Relaxed structures from a DFT study of RhCl2 adsorbed on Rh(211)

They can include metastable forms and reference structures, such as a clean host or a free molecule. Learned potentials proposed many of the starting structures, and made any amorphous part.

A slab (Cl2Rh73), relaxed in rev-vdW-DF2 with the first 36 atoms held:
75
Lattice="10.4379 0 0 -2.0876 10.227 0 0 0 25" pbc="T T F"
Rh 9.394 0.852 6
Rh 7.307 2.557 6
Rh 5.219 4.261 6
Rh 3.131 5.966 6
Rh 1.044 7.67 6
Rh -1.044 9.375 6
Rh 3.479 0 6.778
Rh 1.392 1.704 6.778
Rh -0.696 3.409 6.778
Rh 7.654 5.114 6.778
Rh 5.567 6.818 6.778
Rh 3.479 8.523 6.778
Rh 5.915 0.852 7.556
Rh 3.827 2.557 7.556
Rh 1.74 4.261 7.556
Rh -0.348 5.966 7.556
Rh 8.002 7.67 7.556
Rh 5.915 9.375 7.556
Rh 0 0 8.334
Rh 8.35 1.704 8.334
Rh 6.263 3.409 8.334
Rh 4.175 5.114 8.334
Rh 2.088 6.818 8.334
Rh 0 8.523 8.334
Rh 2.436 0.852 9.112
Rh 0.348 2.557 9.112
Rh 8.698 4.261 9.112
Rh 6.611 5.966 9.112
Rh 4.523 7.67 9.112
Rh 2.436 9.375 9.112
Rh 6.959 0 9.89
Rh 4.871 1.704 9.89
Rh 2.783 3.409 9.89
Rh 0.696 5.114 9.89
Rh -1.392 6.818 9.89
Rh 6.959 8.523 9.89
Rh 7.301 2.554 10.648
Rh 1.03 7.659 10.639
Rh 9.383 0.844 10.653
Rh 5.208 4.252 10.65
Rh 3.121 5.949 10.655
Rh -1.063 9.363 10.651
Rh 1.367 1.685 11.403
Rh 9.719 3.389 11.399
Rh 7.633 5.098 11.403
Rh 5.541 6.806 11.438
Rh 3.47 8.499 11.396
Rh 1.373 10.204 11.4
Rh 5.916 0.849 12.171
Rh 3.825 2.554 12.174
Rh 1.723 4.262 12.197
Rh -0.354 5.961 12.179
Rh 8.017 7.651 12.21
Rh 5.91 9.362 12.19
Rh 8.35 1.7 13.04
Rh 6.265 3.41 13.039
Rh 4.172 5.096 13.018
Rh 2.1 6.809 12.967
Rh -0.009 8.559 13.021
Rh 8.346 10.218 13.031
Rh 2.421 0.863 13.71
Rh 0.334 2.549 13.694
Rh 8.677 4.244 13.691
Rh 6.607 5.955 13.701
Rh 2.407 9.385 13.703
Rh 4.511 7.65 13.791
Rh 4.833 1.675 14.408
Rh 2.76 3.363 14.418
Rh 6.936 8.496 14.424
Rh 4.847 10.212 14.416
Rh 0.704 5.047 14.462
Rh -1.391 6.843 14.479
Rh 1.145 7.632 15.178
Cl 3.422 7.537 15.952
Cl -0.26 6.085 16.465

A slab (Cl2Rh73), relaxed in rev-vdW-DF2 with the first 36 atoms held:
75
Lattice="10.4379 0 0 -2.0876 10.227 0 0 0 25" pbc="T T F"
Rh 9.394 0.852 6
Rh 7.307 2.557 6
Rh 5.219 4.261 6
Rh 3.131 5.966 6
Rh 1.044 7.67 6
Rh -1.044 9.375 6
Rh 3.479 0 6.778
Rh 1.392 1.704 6.778
Rh -0.696 3.409 6.778
Rh 7.654 5.114 6.778
Rh 5.567 6.818 6.778
Rh 3.479 8.523 6.778
Rh 5.915 0.852 7.556
Rh 3.827 2.557 7.556
Rh 1.74 4.261 7.556
Rh -0.348 5.966 7.556
Rh 8.002 7.67 7.556
Rh 5.915 9.375 7.556
Rh 0 0 8.334
Rh 8.35 1.704 8.334
Rh 6.263 3.409 8.334
Rh 4.175 5.114 8.334
Rh 2.088 6.818 8.334
Rh 0 8.523 8.334
Rh 2.436 0.852 9.112
Rh 0.348 2.557 9.112
Rh 8.698 4.261 9.112
Rh 6.611 5.966 9.112
Rh 4.523 7.67 9.112
Rh 2.436 9.375 9.112
Rh 6.959 0 9.89
Rh 4.871 1.704 9.89
Rh 2.783 3.409 9.89
Rh 0.696 5.114 9.89
Rh -1.392 6.818 9.89
Rh 6.959 8.523 9.89
Rh 5.205 4.25 10.638
Rh -1.049 9.372 10.648
Rh 9.384 0.843 10.65
Rh 7.296 2.54 10.655
Rh 3.112 5.954 10.65
Rh 1.033 7.662 10.652
Rh 1.37 1.688 11.403
Rh 9.716 3.398 11.438
Rh 7.645 5.09 11.396
Rh 5.548 6.795 11.4
Rh 3.455 8.503 11.402
Rh 1.369 10.207 11.399
Rh 5.898 0.853 12.197
Rh 3.821 2.552 12.179
Rh 1.755 4.242 12.21
Rh -0.353 5.953 12.19
Rh 8.004 7.667 12.17
Rh 5.912 9.372 12.174
Rh 0.002 0.001 13.04
Rh 8.347 1.686 13.017
Rh 6.276 3.399 12.966
Rh 4.167 5.15 13.019
Rh 2.083 6.809 13.031
Rh -0.001 8.517 13.039
Rh 2.415 0.835 13.691
Rh 0.346 2.545 13.701
Rh 6.582 5.976 13.703
Rh 4.507 7.681 13.71
Rh 2.422 9.367 13.694
Rh 8.686 4.239 13.793
Rh 0.673 5.086 14.423
Rh 9.021 6.802 14.415
Rh 6.92 8.493 14.408
Rh 4.848 10.181 14.418
Rh 4.88 1.638 14.461
Rh 2.785 3.434 14.478
Rh 5.323 4.222 15.18
Cl 7.6 4.132 15.951
Cl 3.917 2.678 16.467

A slab (Cl2Rh73), relaxed in rev-vdW-DF2 with the first 36 atoms held:
75
Lattice="10.4379 0 0 -2.0876 10.227 0 0 0 25" pbc="T T F"
Rh 9.394 0.852 6
Rh 7.307 2.557 6
Rh 5.219 4.261 6
Rh 3.131 5.966 6
Rh 1.044 7.67 6
Rh -1.044 9.375 6
Rh 3.479 0 6.778
Rh 1.392 1.704 6.778
Rh -0.696 3.409 6.778
Rh 7.654 5.114 6.778
Rh 5.567 6.818 6.778
Rh 3.479 8.523 6.778
Rh 5.915 0.852 7.556
Rh 3.827 2.557 7.556
Rh 1.74 4.261 7.556
Rh -0.348 5.966 7.556
Rh 8.002 7.67 7.556
Rh 5.915 9.375 7.556
Rh 0 0 8.334
Rh 8.35 1.704 8.334
Rh 6.263 3.409 8.334
Rh 4.175 5.114 8.334
Rh 2.088 6.818 8.334
Rh 0 8.523 8.334
Rh 2.436 0.852 9.112
Rh 0.348 2.557 9.112
Rh 8.698 4.261 9.112
Rh 6.611 5.966 9.112
Rh 4.523 7.67 9.112
Rh 2.436 9.375 9.112
Rh 6.959 0 9.89
Rh 4.871 1.704 9.89
Rh 2.783 3.409 9.89
Rh 0.696 5.114 9.89
Rh -1.392 6.818 9.89
Rh 6.959 8.523 9.89
Rh 1.028 7.655 10.641
Rh -1.06 9.366 10.636
Rh 9.386 0.842 10.653
Rh 7.302 2.547 10.653
Rh 5.214 4.247 10.654
Rh 3.12 5.947 10.655
Rh 1.386 1.671 11.437
Rh 9.733 3.381 11.403
Rh 7.644 5.084 11.401
Rh 5.554 6.789 11.402
Rh 3.458 8.498 11.402
Rh 1.368 10.208 11.395
Rh 5.907 0.842 12.176
Rh 3.812 2.546 12.194
Rh 1.73 4.263 12.201
Rh -0.34 5.946 12.191
Rh 8.002 7.664 12.168
Rh 5.913 9.374 12.174
Rh 8.352 1.708 13.043
Rh 6.264 3.408 13.041
Rh 4.17 5.106 13.025
Rh 2.117 6.818 13.017
Rh -0.011 8.53 12.974
Rh 8.336 10.217 13.015
Rh 0.337 2.546 13.699
Rh 8.7 4.257 13.704
Rh 6.616 5.95 13.697
Rh 4.542 7.654 13.705
Rh 2.451 9.348 13.706
Rh 2.417 0.821 13.792
Rh 4.87 1.682 14.414
Rh 2.768 3.371 14.424
Rh 9.008 6.821 14.418
Rh 6.932 8.478 14.412
Rh 4.856 10.183 14.413
Rh 0.704 5.107 14.501
Rh 0.916 7.698 15.209
Cl 0.471 9.921 15.94
Cl 1.197 5.838 16.669

A slab (Cl2Rh73), relaxed in rev-vdW-DF2 with the first 36 atoms held:
75
Lattice="10.4379 0 0 -2.0876 10.227 0 0 0 25" pbc="T T F"
Rh 9.394 0.852 6
Rh 7.307 2.557 6
Rh 5.219 4.261 6
Rh 3.131 5.966 6
Rh 1.044 7.67 6
Rh -1.044 9.375 6
Rh 3.479 0 6.778
Rh 1.392 1.704 6.778
Rh -0.696 3.409 6.778
Rh 7.654 5.114 6.778
Rh 5.567 6.818 6.778
Rh 3.479 8.523 6.778
Rh 5.915 0.852 7.556
Rh 3.827 2.557 7.556
Rh 1.74 4.261 7.556
Rh -0.348 5.966 7.556
Rh 8.002 7.67 7.556
Rh 5.915 9.375 7.556
Rh 0 0 8.334
Rh 8.35 1.704 8.334
Rh 6.263 3.409 8.334
Rh 4.175 5.114 8.334
Rh 2.088 6.818 8.334
Rh 0 8.523 8.334
Rh 2.436 0.852 9.112
Rh 0.348 2.557 9.112
Rh 8.698 4.261 9.112
Rh 6.611 5.966 9.112
Rh 4.523 7.67 9.112
Rh 2.436 9.375 9.112
Rh 6.959 0 9.89
Rh 4.871 1.704 9.89
Rh 2.783 3.409 9.89
Rh 0.696 5.114 9.89
Rh -1.392 6.818 9.89
Rh 6.959 8.523 9.89
Rh 9.38 0.841 10.638
Rh 3.126 5.963 10.648
Rh 7.287 2.545 10.651
Rh 5.208 4.253 10.652
Rh 1.033 7.66 10.65
Rh -1.054 9.358 10.655
Rh 1.382 1.681 11.396
Rh 9.723 3.385 11.4
Rh 7.63 5.093 11.402
Rh 5.544 6.797 11.399
Rh 3.458 8.506 11.402
Rh 1.365 10.215 11.438
Rh 5.929 0.833 12.21
Rh 3.822 2.543 12.19
Rh 1.741 4.257 12.171
Rh -0.35 5.963 12.174
Rh 7.986 7.67 12.197
Rh 5.909 9.37 12.179
Rh 8.342 1.741 13.02
Rh 6.258 3.4 13.031
Rh 4.174 5.108 13.038
Rh 2.09 6.819 13.039
Rh -0.004 8.503 13.017
Rh -2.075 10.216 12.967
Rh 0.319 2.567 13.703
Rh 8.683 4.272 13.71
Rh 6.597 5.957 13.693
Rh 4.502 7.653 13.691
Rh 2.432 9.362 13.701
Rh 2.422 0.83 13.792
Rh 4.848 1.676 14.423
Rh 2.759 3.393 14.415
Rh 0.658 5.084 14.409
Rh 9.024 6.772 14.419
Rh 6.96 0.025 14.478
Rh 6.967 8.454 14.461
Rh 9.495 0.813 15.178
Cl 1.334 0.725 15.951
Cl 6.005 9.495 16.466

A slab (Cl2Rh73), relaxed in rev-vdW-DF2 with the first 36 atoms held:
75
Lattice="10.4379 0 0 -2.0876 10.227 0 0 0 25" pbc="T T F"
Rh 9.394 0.852 6
Rh 7.307 2.557 6
Rh 5.219 4.261 6
Rh 3.131 5.966 6
Rh 1.044 7.67 6
Rh -1.044 9.375 6
Rh 3.479 0 6.778
Rh 1.392 1.704 6.778
Rh -0.696 3.409 6.778
Rh 7.654 5.114 6.778
Rh 5.567 6.818 6.778
Rh 3.479 8.523 6.778
Rh 5.915 0.852 7.556
Rh 3.827 2.557 7.556
Rh 1.74 4.261 7.556
Rh -0.348 5.966 7.556
Rh 8.002 7.67 7.556
Rh 5.915 9.375 7.556
Rh 0 0 8.334
Rh 8.35 1.704 8.334
Rh 6.263 3.409 8.334
Rh 4.175 5.114 8.334
Rh 2.088 6.818 8.334
Rh 0 8.523 8.334
Rh 2.436 0.852 9.112
Rh 0.348 2.557 9.112
Rh 8.698 4.261 9.112
Rh 6.611 5.966 9.112
Rh 4.523 7.67 9.112
Rh 2.436 9.375 9.112
Rh 6.959 0 9.89
Rh 4.871 1.704 9.89
Rh 2.783 3.409 9.89
Rh 0.696 5.114 9.89
Rh -1.392 6.818 9.89
Rh 6.959 8.523 9.89
Rh 9.389 0.831 10.632
Rh 7.289 2.553 10.637
Rh 5.203 4.252 10.651
Rh 3.124 5.958 10.654
Rh 1.038 7.657 10.653
Rh -1.054 9.355 10.651
Rh 1.37 1.681 11.415
Rh 9.733 3.4 11.397
Rh 7.637 5.09 11.422
Rh 5.552 6.799 11.405
Rh 3.463 8.5 11.404
Rh 1.375 10.204 11.406
Rh 5.903 0.852 12.175
Rh 3.832 2.552 12.191
Rh 1.737 4.258 12.183
Rh -0.351 5.957 12.187
Rh 8 7.673 12.197
Rh 5.908 9.375 12.197
Rh 8.344 1.703 12.886
Rh 6.25 3.42 13.008
Rh 4.174 5.121 13.045
Rh 2.089 6.816 13.043
Rh 0.007 8.512 13.043
Rh -2.065 10.215 12.992
Rh 2.441 0.841 13.702
Rh 6.61 5.971 13.709
Rh 4.531 7.675 13.704
Rh 2.433 9.364 13.703
Rh 0.351 2.528 13.756
Rh 8.674 4.22 13.777
Rh 6.965 0.001 14.442
Rh 2.742 3.37 14.416
Rh 0.669 5.071 14.429
Rh 9.025 6.755 14.422
Rh 4.837 1.734 14.461
Rh 6.974 8.509 14.486
Rh 8.793 1.934 15.288
Cl 7.461 10.043 16.207
Cl 6.415 1.561 16.258
